Relaxed surfaces of Pd3Tl2S2 (R-3m)

Miller indices refer to the conventional cell with roughly a = 5.9 Å, c = 14.1 Å. A slab's termination, or an adsorbate's site, needn't be the most stable one. Unless it was free, the lattice is the bulk crystal's, which may come from another functional.

A (0001) slab with H added as an adsorbate (1 H, 12 Pd, 8 S and 8 Tl atoms), relaxed in RPBE with the first 17 atoms held:
29
Lattice="6.0359 0 0 0 10.4546 0 0 0 24.2651" pbc="T T F"
Tl 0 0.029 5.826
S 0 3.433 6.879
S 3.018 8.761 6.85
Tl 0 6.937 8.427
Pd 0 1.723 8.52
Pd 1.497 4.327 8.491
Pd 4.539 4.327 8.491
Pd 3.018 7.005 8.47
Pd 1.514 9.596 8.5
Pd 4.522 9.596 8.5
Tl 3.018 1.765 8.562
S 3.018 5.248 10.006
S 0 10.427 10.078
Tl 0 3.559 10.884
Tl 3.018 8.638 10.881
S 3.018 1.77 11.687
S 0 6.949 11.76
Pd 2.973 0.007 13.239
Pd 4.559 2.617 13.243
Tl 3.093 5.225 13.213
Tl 6.01 10.439 13.184
Pd 1.523 2.61 13.273
Pd 4.475 7.873 13.263
Pd 0.054 5.242 13.437
Pd 1.464 7.828 13.428
H 0.745 6.543 14.365
S 0.018 3.4 14.942
S 3.024 8.785 14.908
Tl 3.006 1.747 15.94

A (0001) slab with H added as an adsorbate (1 H, 12 Pd, 8 S and 8 Tl atoms), relaxed in RPBE with the first 17 atoms held:
29
Lattice="6.0359 0 0 0 10.4546 0 0 0 24.2651" pbc="T T F"
Tl 0 0.029 5.826
S 0 3.433 6.879
S 3.018 8.761 6.85
Tl 0 6.937 8.427
Pd 0 1.723 8.52
Pd 1.497 4.327 8.491
Pd 4.539 4.327 8.491
Pd 3.018 7.005 8.47
Pd 1.514 9.596 8.5
Pd 4.522 9.596 8.5
Tl 3.018 1.765 8.562
S 3.018 5.248 10.006
S 0 10.427 10.078
Tl 0 3.559 10.884
Tl 3.018 8.638 10.881
S 3.018 1.77 11.687
S 0 6.949 11.76
Tl 0.044 0.001 13.154
Pd 4.547 2.611 13.24
Pd 1.568 7.898 13.154
Pd 3.039 0.048 13.276
Pd 1.517 2.636 13.253
Pd 0.01 5.198 13.279
Tl 3.03 5.289 13.276
Pd 4.555 7.858 13.299
S 0.001 3.453 14.915
S 3.313 8.921 15.08
H 2.104 8.277 15.276
Tl 3.037 1.992 15.925

A (0001) slab with H added as an adsorbate (1 H, 12 Pd, 8 S and 8 Tl atoms), relaxed in RPBE with the first 17 atoms held:
29
Lattice="6.0359 0 0 0 10.4546 0 0 0 24.2651" pbc="T T F"
Tl 0 0.029 5.826
S 0 3.433 6.879
S 3.018 8.761 6.85
Tl 0 6.937 8.427
Pd 0 1.723 8.52
Pd 1.497 4.327 8.491
Pd 4.539 4.327 8.491
Pd 3.018 7.005 8.47
Pd 1.514 9.596 8.5
Pd 4.522 9.596 8.5
Tl 3.018 1.765 8.562
S 3.018 5.248 10.006
S 0 10.427 10.078
Tl 0 3.559 10.884
Tl 3.018 8.638 10.881
S 3.018 1.77 11.687
S 0 6.949 11.76
Pd 1.504 2.64 13.249
Pd 4.532 2.64 13.249
Tl 0 10.449 13.164
Pd 3.018 10.451 13.242
Tl 3.018 5.246 13.3
Pd 0 5.269 13.449
Pd 1.489 7.827 13.41
Pd 4.547 7.827 13.41
H 0 6.944 14.244
S 0 3.414 14.939
S 3.018 8.792 14.94
Tl 3.018 1.73 15.942

A (0001) slab with OH added as an adsorbate (1 H, 1 O, 12 Pd, 8 S and 8 Tl atoms), relaxed in RPBE with the first 17 atoms held:
30
Lattice="6.0359 0 0 0 10.4546 0 0 0 24.2651" pbc="T T F"
Tl 0 0.029 5.826
S 0 3.433 6.879
S 3.018 8.761 6.85
Tl 0 6.937 8.427
Pd 0 1.723 8.52
Pd 1.497 4.327 8.491
Pd 4.539 4.327 8.491
Pd 3.018 7.005 8.47
Pd 1.514 9.596 8.5
Pd 4.522 9.596 8.5
Tl 3.018 1.765 8.562
S 3.018 5.248 10.006
S 0 10.427 10.078
Tl 0 3.559 10.884
Tl 3.018 8.638 10.881
S 3.018 1.77 11.687
S 0 6.949 11.76
Pd 3.025 0.015 13.236
Pd 1.477 2.579 13.249
Pd 4.543 2.574 13.259
Pd 6.018 5.186 13.286
Pd 1.515 7.881 13.275
Pd 4.529 7.89 13.272
Tl 3.008 5.232 13.358
Tl 0.055 10.431 13.834
S 6.028 3.448 14.883
S 3.026 8.747 14.867
O 5.857 0.126 16.184
Tl 3.715 1.298 16.509
H 5.79 9.662 16.498

A (0001) slab with OH added as an adsorbate (1 H, 1 O, 12 Pd, 8 S and 8 Tl atoms), relaxed in RPBE with the first 17 atoms held:
30
Lattice="6.0359 0 0 0 10.4546 0 0 0 24.2651" pbc="T T F"
Tl 0 0.029 5.826
S 0 3.433 6.879
S 3.018 8.761 6.85
Tl 0 6.937 8.427
Pd 0 1.723 8.52
Pd 1.497 4.327 8.491
Pd 4.539 4.327 8.491
Pd 3.018 7.005 8.47
Pd 1.514 9.596 8.5
Pd 4.522 9.596 8.5
Tl 3.018 1.765 8.562
S 3.018 5.248 10.006
S 0 10.427 10.078
Tl 0 3.559 10.884
Tl 3.018 8.638 10.881
S 3.018 1.77 11.687
S 0 6.949 11.76
Pd 3.018 0.018 13.239
Pd 1.483 2.576 13.253
Pd 4.553 2.576 13.253
Pd 0 5.179 13.274
Pd 1.505 7.888 13.27
Pd 4.531 7.888 13.27
Tl 3.018 5.235 13.371
Tl 0 10.441 13.9
S 0 3.453 14.873
S 3.018 8.728 14.873
O 0 0.22 16.2
Tl 3.018 1.004 16.408
H 0 9.765 16.548

A (0001) slab (12 Pd, 8 S and 8 Tl atoms), relaxed in RPBE with the first 17 atoms held:
28
Lattice="6.0359 0 0 0 10.4546 0 0 0 24.2651" pbc="T T F"
Tl 0 0.029 5.826
S 0 3.433 6.879
S 3.018 8.761 6.85
Tl 0 6.937 8.427
Pd 0 1.723 8.52
Pd 1.497 4.327 8.491
Pd 4.539 4.327 8.491
Pd 3.018 7.005 8.47
Pd 1.514 9.596 8.5
Pd 4.522 9.596 8.5
Tl 3.018 1.765 8.562
S 3.018 5.248 10.006
S 0 10.427 10.078
Tl 0 3.559 10.884
Tl 3.018 8.638 10.881
S 3.018 1.77 11.687
S 0 6.949 11.76
Pd 3.019 0.021 13.246
Tl 0.001 10.431 13.193
Pd 1.503 2.603 13.264
Pd 4.532 2.602 13.265
Pd 0 5.191 13.295
Tl 3.018 5.26 13.324
Pd 1.521 7.871 13.275
Pd 4.515 7.87 13.275
S 0 3.435 14.915
S 3.018 8.765 14.886
Tl 3.014 1.709 15.939
